Relaxed structures from a DFT study of Si on Pt's site at the intrinsic stacking fault on (111) in Pt (Fm-3m)

They can include metastable forms and reference structures, such as a clean host or a free molecule. Learned potentials proposed many of the starting structures, and made any amorphous part.

A guest at one site (Pt131Si), relaxed in r2SCAN:
132
Lattice="8.3613 -4.8274 0 0 9.6548 0 0 0 25.1164" pbc="T T T"
Pt 5.576 -3.22 2.236
Pt 1.394 -0.802 2.25
Pt 4.18 -0.804 2.242
Pt 6.97 -0.806 2.236
Pt 0.002 1.608 2.25
Pt 2.785 1.608 2.25
Pt 5.572 1.608 2.236
Pt 1.394 4.022 2.242
Pt 4.179 4.022 2.236
Pt 6.968 4.023 2.242
Pt 0 6.439 2.236
Pt 2.787 6.439 2.236
Pt 6.972 -4.023 4.527
Pt 2.786 -1.605 4.527
Pt 5.574 -1.609 4.51
Pt 4.176 0.804 4.527
Pt 6.968 0.805 4.51
Pt 0.003 3.215 4.527
Pt 2.784 3.215 4.527
Pt 5.575 3.219 4.51
Pt 1.394 5.631 4.51
Pt 4.181 5.632 4.51
Pt 0.002 8.05 4.527
Pt 1.394 0.805 4.55
Pt 4.187 -2.416 6.786
Pt 6.973 -2.417 6.795
Pt 0 0 6.831
Pt 2.787 0 6.831
Pt 5.58 -0.004 6.786
Pt 1.394 2.414 6.831
Pt 4.175 2.411 6.795
Pt 6.961 2.411 6.786
Pt 0.001 4.834 6.786
Pt 2.786 4.834 6.786
Pt 5.569 4.823 6.786
Pt 1.394 7.247 6.795
Pt 1.394 -0.772 9.122
Pt 4.21 -0.822 9.057
Pt 6.993 -0.812 9.058
Pt 0.029 1.593 9.122
Pt 2.758 1.593 9.122
Pt 5.555 1.591 9.058
Pt 8.355 1.635 9.058
Pt 4.156 4.015 9.058
Pt 6.938 4.006 9.057
Pt 1.394 4.057 9.057
Pt 5.593 6.419 9.058
Pt 2.793 6.462 9.058
Pt 5.595 -1.621 11.346
Pt 6.968 0.805 11.345
Pt 5.553 3.206 11.346
Pt 4.181 5.632 11.345
Pt 1.394 5.656 11.346
Pt 7.027 -4.04 11.35
Pt 2.772 -1.55 11.35
Pt 4.122 0.788 11.35
Pt 0.044 3.176 11.35
Pt 2.743 3.176 11.35
Pt 0.015 8.105 11.35
Si 1.394 0.805 11.54
Pt 1.394 -0.799 13.624
Pt 0.005 1.606 13.624
Pt 2.782 1.606 13.624
Pt 4.202 -0.817 13.68
Pt 6.977 -0.804 13.674
Pt 5.57 1.601 13.674
Pt 8.356 1.617 13.674
Pt 1.394 4.048 13.68
Pt 4.172 4.023 13.674
Pt 6.946 4.01 13.68
Pt 2.792 6.444 13.674
Pt 5.578 6.428 13.674
Pt 6.973 -4.025 15.969
Pt 2.786 -1.603 15.969
Pt 5.579 -1.612 15.98
Pt 1.394 0.805 15.953
Pt 4.175 0.803 15.969
Pt 6.968 0.805 15.98
Pt 0.004 3.214 15.969
Pt 2.783 3.214 15.969
Pt 5.57 3.216 15.98
Pt 1.394 5.637 15.98
Pt 4.181 5.632 15.98
Pt 0.001 8.051 15.969
Pt 4.182 -2.414 18.249
Pt 6.97 -2.415 18.242
Pt 0 0 18.238
Pt 2.787 0 18.238
Pt 5.575 -0.001 18.249
Pt 1.394 2.414 18.238
Pt 4.178 2.412 18.242
Pt 6.966 2.413 18.249
Pt 0 4.829 18.249
Pt 2.787 4.829 18.249
Pt 5.573 4.826 18.249
Pt 1.394 7.244 18.242
Pt 5.576 -3.219 20.521
Pt 1.394 -0.803 20.516
Pt 4.181 -0.805 20.521
Pt 6.97 -0.806 20.521
Pt 0.001 1.609 20.516
Pt 2.786 1.609 20.516
Pt 5.572 1.608 20.521
Pt 1.394 4.023 20.521
Pt 4.179 4.021 20.521
Pt 6.967 4.023 20.521
Pt 0 6.439 20.521
Pt 2.787 6.439 20.521
Pt 6.97 -4.024 22.8
Pt 2.787 -1.607 22.8
Pt 5.575 -1.61 22.799
Pt 1.394 0.805 22.801
Pt 4.179 0.804 22.8
Pt 6.968 0.805 22.798
Pt 0.002 3.217 22.8
Pt 2.786 3.217 22.8
Pt 5.573 3.218 22.799
Pt 1.394 5.633 22.799
Pt 4.181 5.632 22.798
Pt 0 8.048 22.8
Pt 4.181 -2.414 25.076
Pt 6.969 -2.414 25.078
Pt 0 0 25.084
Pt 2.787 0 25.084
Pt 5.574 0 25.076
Pt 1.394 2.413 25.084
Pt 4.179 2.413 25.078
Pt 6.968 2.414 25.076
Pt 0 4.827 25.076
Pt 2.787 4.827 25.076
Pt 5.574 4.827 25.076
Pt 1.394 7.242 25.078

A guest at one site (Pt131Si), relaxed in r2SCAN:
132
Lattice="8.3613 -4.8274 0 0 9.6548 0 0 0 25.1164" pbc="T T T"
Pt 5.574 -3.218 2.236
Pt 1.395 -0.802 2.248
Pt 4.179 -0.802 2.248
Pt 6.966 -0.804 2.233
Pt 0.003 1.609 2.248
Pt 5.571 1.609 2.248
Pt 1.395 4.02 2.248
Pt 4.179 4.02 2.248
Pt 6.969 4.024 2.233
Pt 0 6.437 2.236
Pt 2.787 6.435 2.233
Pt 2.787 1.609 2.269
Pt 2.787 -1.604 4.524
Pt 5.582 -1.612 4.515
Pt 6.975 0.799 4.515
Pt 0.004 3.216 4.524
Pt 5.57 3.216 4.524
Pt 8.353 3.215 4.515
Pt 1.395 5.641 4.515
Pt 4.179 5.641 4.515
Pt 6.961 5.626 4.515
Pt 1.392 0.804 4.553
Pt 4.182 0.804 4.553
Pt 2.787 3.22 4.553
Pt 4.187 -2.383 6.796
Pt 6.991 -2.434 6.796
Pt 2.787 0.039 6.847
Pt 5.602 -0.016 6.787
Pt 1.428 2.394 6.847
Pt 4.147 2.394 6.847
Pt 6.944 2.393 6.796
Pt 0.029 4.817 6.796
Pt 5.545 4.817 6.796
Pt 8.333 4.811 6.787
Pt 2.787 4.86 6.787
Pt 1.388 7.272 6.796
Pt 5.574 -3.218 9.047
Pt 6.974 -0.808 9.048
Pt 6.961 4.019 9.048
Pt 0 6.437 9.047
Pt 2.787 6.444 9.048
Pt 1.417 -0.759 9.053
Pt 4.157 -0.759 9.053
Pt 0.052 1.607 9.053
Pt 5.523 1.607 9.053
Pt 1.422 3.979 9.053
Pt 4.153 3.979 9.053
Si 2.787 1.609 9.21
Pt 6.981 -4.008 11.338
Pt 5.554 -1.605 11.338
Pt 1.407 0.813 11.305
Pt 4.167 0.813 11.305
Pt 6.955 0.82 11.338
Pt 2.787 3.202 11.305
Pt 1.387 5.613 11.338
Pt 4.187 5.613 11.338
Pt 0.02 8.049 11.338
Pt 8.336 -1.595 11.356
Pt 5.599 3.233 11.356
Pt 2.787 8.017 11.356
Pt 5.574 -3.218 13.671
Pt 1.394 -0.803 13.675
Pt 4.18 -0.803 13.675
Pt 6.967 -0.804 13.678
Pt 0.002 1.609 13.675
Pt 2.787 1.609 13.662
Pt 5.572 1.609 13.675
Pt 1.395 4.022 13.675
Pt 4.179 4.022 13.675
Pt 6.969 4.023 13.678
Pt 0 6.437 13.671
Pt 2.787 6.435 13.678
Pt 6.97 -4.021 15.977
Pt 5.572 -1.608 15.977
Pt 8.36 -1.608 15.981
Pt 1.396 0.806 15.974
Pt 4.179 0.806 15.974
Pt 6.966 0.806 15.977
Pt 2.787 3.216 15.974
Pt 5.575 3.219 15.981
Pt 1.393 5.629 15.977
Pt 4.181 5.629 15.977
Pt 0.002 8.047 15.977
Pt 2.787 8.044 15.981
Pt 4.181 -2.414 18.247
Pt 6.968 -2.414 18.247
Pt 0 0 18.248
Pt 2.787 0 18.246
Pt 5.574 0 18.248
Pt 1.394 2.414 18.246
Pt 4.18 2.414 18.246
Pt 6.968 2.413 18.247
Pt 0 4.828 18.247
Pt 2.787 4.828 18.248
Pt 5.574 4.828 18.247
Pt 1.393 7.241 18.247
Pt 5.574 -3.218 20.518
Pt 1.393 -0.803 20.523
Pt 4.181 -0.803 20.523
Pt 6.97 -0.806 20.521
Pt 0.001 1.608 20.523
Pt 2.787 1.609 20.524
Pt 5.573 1.608 20.523
Pt 1.395 4.022 20.523
Pt 4.179 4.022 20.523
Pt 6.966 4.022 20.521
Pt 0 6.437 20.518
Pt 2.787 6.439 20.521
Pt 2.787 -1.608 22.8
Pt 5.575 -1.609 22.799
Pt 1.394 0.805 22.808
Pt 4.181 0.805 22.808
Pt 6.968 0.804 22.799
Pt 0.001 3.218 22.8
Pt 2.787 3.218 22.808
Pt 5.573 3.218 22.8
Pt 8.36 3.218 22.799
Pt 1.394 5.633 22.799
Pt 4.18 5.633 22.799
Pt 6.967 5.631 22.799
Pt 4.181 -2.412 25.077
Pt 6.969 -2.415 25.077
Pt 0 0 25.081
Pt 2.787 0.002 25.088
Pt 5.574 0 25.081
Pt 1.395 2.413 25.088
Pt 4.179 2.413 25.088
Pt 6.966 2.412 25.077
Pt 0.002 4.827 25.077
Pt 2.787 4.827 25.081
Pt 5.572 4.827 25.077
Pt 1.393 7.243 25.077

A guest at one site (Pt131Si), relaxed in r2SCAN:
132
Lattice="8.3613 -4.8274 0 0 9.6548 0 0 0 25.1164" pbc="T T T"
Pt 5.733 -3.31 2.246
Pt 7.126 -0.896 2.246
Pt 0.16 1.517 2.247
Pt 1.553 3.931 2.249
Pt 7.127 3.93 2.249
Pt 1.553 -0.896 2.259
Pt 4.337 -0.895 2.257
Pt 2.945 1.517 2.259
Pt 5.73 1.516 2.252
Pt 4.338 3.931 2.25
Pt 0.158 6.346 2.25
Pt 2.946 6.348 2.252
Pt 7.257 -4.188 4.53
Pt 5.857 -1.772 4.527
Pt 7.25 0.638 4.532
Pt 0.288 3.05 4.53
Pt 3.075 3.051 4.543
Pt 5.861 3.054 4.53
Pt 1.679 5.465 4.53
Pt 4.466 5.47 4.532
Pt 0.288 7.88 4.543
Pt 3.071 -1.77 4.553
Pt 1.683 0.637 4.555
Pt 4.462 0.639 4.552
Pt 4.591 -2.646 6.819
Pt 7.372 -2.647 6.803
Pt 5.98 -0.24 6.819
Pt 1.805 2.183 6.834
Pt 4.578 2.171 6.838
Pt 7.362 2.171 6.815
Pt 0.407 4.6 6.811
Pt 3.195 4.607 6.815
Pt 5.974 4.588 6.811
Pt 1.802 7.018 6.838
Pt 0.406 9.413 6.834
Pt 3.19 -0.233 6.876
Pt 4.731 -1.123 9.112
Pt 7.517 -1.116 9.099
Pt 0.523 1.307 9.088
Pt 6.075 1.285 9.115
Pt 4.683 3.717 9.099
Pt 7.463 3.7 9.088
Pt 1.92 3.755 9.088
Pt 6.118 6.116 9.099
Pt 0.516 6.153 9.099
Pt 3.318 6.165 9.115
Pt 1.907 -1.057 9.204
Pt 3.263 1.29 9.202
Pt 7.705 -4.415 11.362
Pt 6.228 -1.987 11.379
Pt 3.387 -1.923 11.397
Si 2.049 0.429 11.379
Pt 4.751 0.441 11.397
Pt 7.607 0.401 11.379
Pt 0.708 2.775 11.362
Pt 6.228 2.84 11.379
Pt 3.455 2.864 11.379
Pt 2.047 5.254 11.379
Pt 4.849 5.279 11.379
Pt 0.64 7.643 11.379
Pt 7.725 -2.851 13.646
Pt 0.833 -0.436 13.554
Pt 2.188 1.911 13.556
Pt 0.777 4.344 13.644
Pt 6.381 4.396 13.644
Pt 3.572 -0.454 13.671
Pt 6.338 -0.436 13.659
Pt 4.993 1.98 13.671
Pt 7.773 1.963 13.659
Pt 3.579 4.355 13.66
Pt 2.174 6.754 13.671
Pt 4.939 6.797 13.659
Pt 6.476 -3.734 15.939
Pt 7.865 -1.328 15.939
Pt 0.905 1.087 15.883
Pt 3.689 1.095 15.924
Pt 6.482 1.093 15.948
Pt 2.293 3.491 15.921
Pt 5.094 3.51 15.943
Pt 7.878 3.51 15.92
Pt 0.9 5.901 15.943
Pt 3.688 5.908 15.948
Pt 2.29 8.326 15.924
Pt 5.084 -1.327 15.955
Pt 7.994 -4.613 18.206
Pt 3.807 -2.197 18.229
Pt 6.6 -2.201 18.231
Pt 2.412 0.216 18.203
Pt 5.199 0.215 18.229
Pt 7.99 0.211 18.226
Pt 1.024 2.624 18.206
Pt 3.807 2.629 18.215
Pt 6.595 2.627 18.228
Pt 2.416 5.043 18.228
Pt 5.206 5.043 18.226
Pt 1.02 7.457 18.215
Pt 5.33 -3.078 20.513
Pt 8.119 -3.079 20.501
Pt 1.15 -0.663 20.499
Pt 3.935 -0.663 20.511
Pt 6.724 -0.664 20.513
Pt 2.543 1.749 20.499
Pt 8.118 1.75 20.508
Pt 5.329 1.751 20.509
Pt 1.149 4.161 20.507
Pt 3.937 4.163 20.508
Pt 6.726 4.165 20.506
Pt 2.542 6.578 20.509
Pt 6.858 -3.96 22.793
Pt 2.676 -1.545 22.794
Pt 5.464 -1.546 22.797
Pt 8.251 -1.546 22.793
Pt 1.283 0.868 22.79
Pt 4.07 0.868 22.794
Pt 6.858 0.869 22.795
Pt 2.676 3.281 22.794
Pt 5.463 3.282 22.794
Pt 8.251 3.283 22.794
Pt 1.283 5.696 22.794
Pt 4.069 5.695 22.795
Pt 4.205 -2.428 25.082
Pt 6.992 -2.428 25.078
Pt 0.026 -0.015 25.081
Pt 2.812 -0.015 25.085
Pt 5.599 -0.014 25.082
Pt 1.419 2.399 25.081
Pt 4.205 2.398 25.081
Pt 6.993 2.399 25.081
Pt 0.026 4.814 25.079
Pt 2.812 4.813 25.081
Pt 5.599 4.812 25.079
Pt 1.42 7.228 25.081

A guest at one site (Pt131Si), relaxed in r2SCAN:
132
Lattice="8.3613 -4.8274 0 0 9.6548 0 0 0 25.1164" pbc="T T T"
Pt 7.158 -0.913 2.249
Pt 5.767 -3.325 2.254
Pt 1.59 -0.916 2.265
Pt 4.372 -0.911 2.274
Pt 0.197 1.498 2.252
Pt 2.984 1.496 2.277
Pt 5.763 1.499 2.274
Pt 1.589 3.91 2.252
Pt 4.376 3.91 2.265
Pt 7.162 3.914 2.252
Pt 0.19 6.324 2.254
Pt 2.98 6.324 2.252
Pt 5.891 -1.786 4.541
Pt 7.28 0.62 4.541
Pt 0.31 3.04 4.525
Pt 7.274 5.448 4.533
Pt 1.707 5.46 4.533
Pt 4.494 5.467 4.537
Pt 0.301 7.858 4.537
Pt 3.102 -1.777 4.56
Pt 1.705 0.619 4.556
Pt 4.49 0.627 4.598
Pt 3.105 3.043 4.556
Pt 5.878 3.031 4.56
Pt 7.417 -2.678 6.821
Pt 4.617 -2.63 6.836
Pt 6.03 -0.262 6.834
Pt 7.374 2.145 6.836
Pt 1.821 2.168 6.809
Pt 0.454 4.572 6.821
Pt 3.219 4.615 6.81
Pt 5.982 4.578 6.821
Pt 1.815 7.014 6.821
Pt 0.401 9.389 6.81
Pt 3.206 -0.196 6.925
Pt 4.561 2.151 6.925
Pt 6.147 -3.515 9.101
Pt 4.685 -1.061 9.118
Pt 7.526 -1.126 9.101
Pt 0.642 1.274 9.083
Si 3.355 1.282 9.108
Pt 6.05 1.302 9.118
Pt 2.006 3.636 9.083
Pt 4.753 3.725 9.101
Pt 7.527 3.701 9.101
Pt 0.544 6.09 9.101
Pt 3.346 6.115 9.101
Pt 1.938 8.505 9.101
Pt 2.129 0.425 11.277
Pt 3.485 2.773 11.277
Pt 7.679 -4.397 11.365
Pt 6.237 -1.996 11.381
Pt 4.869 0.408 11.392
Pt 7.635 0.426 11.381
Pt 0.661 2.838 11.367
Pt 6.291 2.842 11.392
Pt 2.074 5.205 11.365
Pt 4.877 5.216 11.381
Pt 3.472 7.615 11.392
Pt 0.709 7.652 11.381
Pt 0.815 -0.457 13.642
Pt 3.587 -0.468 13.646
Pt 2.202 1.948 13.604
Pt 4.987 1.956 13.646
Pt 3.591 4.352 13.642
Pt 7.774 -2.873 13.661
Pt 6.382 -0.465 13.676
Pt 7.78 1.954 13.669
Pt 0.802 4.361 13.661
Pt 6.392 4.372 13.665
Pt 2.198 6.763 13.665
Pt 4.986 6.769 13.669
Pt 6.505 -3.751 15.948
Pt 2.319 -1.337 15.937
Pt 0.932 1.075 15.928
Pt 3.711 1.077 15.925
Pt 2.323 3.484 15.928
Pt 5.106 3.489 15.937
Pt 0.928 5.898 15.948
Pt 5.106 -1.336 15.95
Pt 7.899 -1.341 15.953
Pt 6.498 1.075 15.95
Pt 7.894 3.487 15.95
Pt 3.715 5.904 15.95
Pt 8.026 -4.63 18.229
Pt 3.842 -2.218 18.231
Pt 6.631 -2.218 18.235
Pt 2.45 0.196 18.221
Pt 5.236 0.197 18.233
Pt 8.024 0.196 18.235
Pt 1.058 2.608 18.223
Pt 3.843 2.609 18.221
Pt 6.63 2.61 18.231
Pt 2.45 5.02 18.229
Pt 5.237 5.022 18.23
Pt 1.057 7.437 18.23
Pt 5.371 -3.101 20.518
Pt 8.16 -3.101 20.515
Pt 1.192 -0.685 20.516
Pt 3.978 -0.686 20.516
Pt 6.766 -0.687 20.519
Pt 2.585 1.727 20.512
Pt 5.371 1.727 20.516
Pt 8.159 1.728 20.518
Pt 1.192 4.14 20.515
Pt 3.977 4.139 20.516
Pt 6.765 4.141 20.516
Pt 2.585 6.554 20.516
Pt 6.901 -3.985 22.802
Pt 2.722 -1.569 22.803
Pt 5.507 -1.57 22.804
Pt 8.295 -1.57 22.8
Pt 1.328 0.844 22.804
Pt 4.114 0.844 22.807
Pt 6.901 0.844 22.804
Pt 2.721 3.257 22.804
Pt 5.508 3.256 22.803
Pt 8.295 3.257 22.803
Pt 1.328 5.672 22.802
Pt 4.115 5.671 22.803
Pt 7.035 -2.452 25.084
Pt 4.248 -2.449 25.09
Pt 0.068 -0.038 25.088
Pt 2.855 -0.037 25.098
Pt 5.64 -0.037 25.096
Pt 1.462 2.375 25.086
Pt 4.248 2.375 25.098
Pt 7.033 2.374 25.09
Pt 0.067 4.79 25.084
Pt 2.855 4.789 25.088
Pt 5.641 4.79 25.089
Pt 1.46 7.204 25.089

A guest at one site (Pt131Si), relaxed in r2SCAN:
132
Lattice="8.3613 -4.8274 0 0 9.6548 0 0 0 25.1164" pbc="T T T"
Pt 4.188 -0.814 2.243
Pt 6.969 -0.801 2.243
Pt 5.567 1.602 2.243
Pt 1.393 4.027 2.243
Pt 4.175 4.013 2.243
Pt 2.795 6.429 2.243
Pt 0 1.606 2.279
Pt 2.783 1.602 2.253
Pt 6.967 4.018 2.279
Pt 0 6.437 2.253
Pt 5.579 6.43 2.253
Pt 1.395 8.845 2.279
Pt 5.602 -1.622 4.53
Pt 4.16 0.781 4.53
Pt 6.962 0.828 4.53
Pt 0 3.248 4.519
Pt 2.76 3.206 4.53
Pt 5.545 3.197 4.519
Pt 4.202 5.608 4.53
Pt 1.4 5.655 4.53
Pt 2.817 8.024 4.519
Pt 1.363 0.782 4.581
Pt 6.999 5.61 4.581
Pt 0 8.077 4.581
Pt 6.992 -2.459 6.791
Si 0 0 6.82
Pt 2.741 -0.003 6.79
Pt 5.575 -0.004 6.793
Pt 1.371 2.368 6.791
Pt 4.182 2.411 6.792
Pt 6.993 2.451 6.79
Pt 0 4.823 6.792
Pt 2.787 4.824 6.793
Pt 5.622 4.824 6.79
Pt 4.18 7.238 6.792
Pt 1.37 7.278 6.79
Pt 4.16 -0.787 9.049
Pt 6.961 -0.836 9.049
Pt 0 1.572 8.997
Pt 5.603 1.615 9.049
Pt 1.401 3.992 9.049
Pt 4.202 4.04 9.049
Pt 6.999 4.038 8.995
Pt 2.76 6.442 9.049
Pt 1.363 8.865 8.995
Pt 2.818 1.624 9.059
Pt 0 6.398 9.059
Pt 5.544 6.451 9.059
Pt 1.393 0.801 11.318
Pt 0 3.225 11.348
Pt 5.566 3.211 11.347
Pt 6.97 5.629 11.318
Pt 0 8.045 11.318
Pt 2.796 8.039 11.347
Pt 5.579 -1.611 11.359
Pt 4.18 0.798 11.359
Pt 6.965 0.805 11.359
Pt 2.784 3.217 11.359
Pt 1.397 5.632 11.359
Pt 4.182 5.626 11.359
Pt 5.58 -3.221 13.68
Pt 1.393 -0.804 13.665
Pt 4.183 -0.808 13.689
Pt 6.97 -0.801 13.69
Pt 0 1.609 13.666
Pt 2.782 1.606 13.68
Pt 5.571 1.609 13.689
Pt 1.392 4.026 13.69
Pt 4.179 4.02 13.689
Pt 6.969 4.024 13.665
Pt 0 6.443 13.68
Pt 2.791 6.436 13.689
Pt 6.969 -4.024 15.978
Pt 2.783 -1.608 15.983
Pt 5.573 -1.611 15.987
Pt 1.393 0.803 15.978
Pt 4.181 0.805 15.987
Pt 6.97 0.802 15.987
Pt 0 3.212 15.983
Pt 2.789 3.217 15.987
Pt 5.579 3.22 15.983
Pt 1.393 5.63 15.987
Pt 4.181 5.633 15.987
Pt 0 8.046 15.978
Pt 6.969 -2.417 18.253
Pt 2.786 -0.002 18.253
Pt 5.575 -0.002 18.254
Pt 1.393 2.41 18.253
Pt 4.182 2.412 18.253
Pt 6.969 2.413 18.253
Pt 0 4.825 18.253
Pt 2.788 4.825 18.254
Pt 5.576 4.826 18.253
Pt 1.393 7.241 18.253
Pt 4.181 7.239 18.253
Pt 0 9.653 18.251
Pt 4.181 -0.808 20.527
Pt 6.969 -0.807 20.527
Pt 0 1.606 20.532
Pt 2.787 1.606 20.527
Pt 5.574 1.607 20.527
Pt 1.394 4.02 20.527
Pt 4.181 4.02 20.527
Pt 6.969 4.02 20.532
Pt 0 6.435 20.527
Pt 2.788 6.434 20.527
Pt 5.575 6.433 20.527
Pt 1.393 8.848 20.532
Pt 5.576 -1.613 22.805
Pt 1.393 0.8 22.814
Pt 4.18 0.8 22.805
Pt 6.968 0.803 22.805
Pt 0 3.214 22.809
Pt 2.786 3.214 22.805
Pt 5.575 3.215 22.809
Pt 1.394 5.63 22.805
Pt 4.182 5.627 22.805
Pt 6.969 5.628 22.814
Pt 0 8.044 22.814
Pt 2.787 8.042 22.809
Pt 6.97 -2.421 25.092
Pt 2.784 -0.004 25.092
Pt 5.575 -0.004 25.082
Pt 1.392 2.406 25.092
Pt 4.182 2.41 25.078
Pt 6.97 2.413 25.092
Pt 0 4.822 25.078
Pt 2.788 4.823 25.082
Pt 5.578 4.823 25.092
Pt 1.392 7.24 25.092
Pt 4.18 7.238 25.078
Pt 0 9.651 25.111

A guest at one site (Pt131Si), relaxed in r2SCAN:
132
Lattice="8.3613 -4.8274 0 0 9.6548 0 0 0 25.1164" pbc="T T T"
Pt 2.786 0.035 0.021
Pt 1.423 2.397 0.022
Pt 4.15 2.397 0.022
Pt 5.573 -3.217 2.237
Pt 1.417 -0.761 2.236
Pt 4.156 -0.761 2.236
Pt 6.966 -0.803 2.236
Pt 0.046 1.611 2.236
Si 2.786 1.609 2.234
Pt 5.526 1.611 2.236
Pt 8.36 1.611 2.237
Pt 1.416 3.983 2.236
Pt 4.156 3.983 2.236
Pt 6.967 4.024 2.236
Pt 2.786 6.438 2.236
Pt 2.786 3.185 4.45
Pt 6.988 -4 4.504
Pt 5.545 -1.599 4.504
Pt 8.329 -1.589 4.514
Pt 1.423 0.824 4.45
Pt 4.15 0.824 4.45
Pt 6.945 0.827 4.504
Pt 5.604 3.238 4.514
Pt 1.386 5.605 4.504
Pt 4.186 5.605 4.504
Pt 2.786 8.012 4.514
Pt 0.028 8.056 4.504
Pt 2.786 0.001 6.749
Pt 1.392 2.417 6.749
Pt 4.181 2.417 6.749
Pt 6.959 -2.405 6.786
Pt 0.006 0.006 6.775
Pt 5.566 0.006 6.775
Pt 8.351 0.006 6.786
Pt 6.975 2.423 6.786
Pt 2.786 4.821 6.775
Pt 5.583 4.833 6.786
Pt 1.394 7.233 6.786
Pt 4.178 7.233 6.786
Pt 1.394 -0.798 9.042
Pt 4.178 -0.798 9.042
Pt 0.003 1.612 9.042
Pt 2.786 1.612 9.026
Pt 5.569 1.612 9.042
Pt 1.395 4.022 9.042
Pt 4.178 4.022 9.042
Pt 5.573 -3.216 9.053
Pt 6.968 -0.803 9.057
Pt 8.36 1.612 9.053
Pt 6.965 4.025 9.057
Pt 2.786 6.441 9.057
Pt 2.786 -1.602 11.349
Pt 1.392 0.808 11.344
Pt 4.18 0.808 11.344
Pt 0.002 3.22 11.35
Pt 2.786 3.222 11.344
Pt 5.57 3.22 11.35
Pt 6.965 -4.022 11.352
Pt 5.576 -1.606 11.352
Pt 6.968 0.806 11.352
Pt 8.358 3.221 11.352
Pt 1.394 5.638 11.352
Pt 4.178 5.638 11.352
Pt 5.573 -3.216 13.683
Pt 1.394 -0.802 13.682
Pt 4.178 -0.802 13.682
Pt 6.965 -0.802 13.683
Pt 0 1.612 13.682
Pt 2.786 1.611 13.681
Pt 5.572 1.612 13.682
Pt 8.36 1.611 13.683
Pt 1.392 4.023 13.682
Pt 4.18 4.023 13.682
Pt 6.968 4.026 13.683
Pt 2.786 6.437 13.682
Pt 6.968 -4.02 15.982
Pt 2.786 -1.608 15.983
Pt 5.572 -1.606 15.982
Pt 8.36 -1.607 15.983
Pt 1.394 0.807 15.988
Pt 4.178 0.807 15.988
Pt 6.965 0.807 15.982
Pt 2.786 3.218 15.988
Pt 5.574 3.22 15.983
Pt 1.393 5.632 15.982
Pt 4.18 5.632 15.982
Pt 0 8.048 15.982
Pt 4.18 -2.41 18.25
Pt 6.968 -2.413 18.25
Pt 6.966 2.414 18.25
Pt 0.001 4.829 18.25
Pt 5.572 4.829 18.25
Pt 1.392 7.244 18.25
Pt 0 0.002 18.253
Pt 2.786 0.003 18.26
Pt 5.573 0.002 18.253
Pt 1.394 2.415 18.26
Pt 4.178 2.415 18.26
Pt 2.786 4.828 18.253
Pt 5.573 -3.217 20.522
Pt 1.394 -0.8 20.533
Pt 4.178 -0.8 20.533
Pt 6.965 -0.802 20.518
Pt 0.003 1.611 20.533
Pt 5.57 1.611 20.533
Pt 8.36 1.611 20.522
Pt 1.394 4.021 20.533
Pt 4.178 4.021 20.533
Pt 6.968 4.025 20.518
Pt 2.786 6.436 20.518
Pt 2.786 1.61 20.552
Pt 2.786 -1.601 22.81
Pt 5.582 -1.611 22.8
Pt 1.391 0.805 22.836
Pt 4.181 0.805 22.836
Pt 6.974 0.8 22.8
Pt 0.005 3.216 22.81
Pt 2.786 3.221 22.837
Pt 5.567 3.216 22.81
Pt 8.352 3.216 22.8
Pt 1.394 5.642 22.8
Pt 4.178 5.642 22.8
Pt 6.96 5.628 22.8
Pt 4.187 -2.384 25.086
Pt 6.988 -2.432 25.086
Pt 5.604 -0.016 25.075
Pt 6.946 2.395 25.086
Pt 0.027 4.821 25.086
Pt 5.545 4.821 25.086
Pt 8.329 4.811 25.075
Pt 2.786 4.864 25.075
Pt 1.385 7.27 25.086
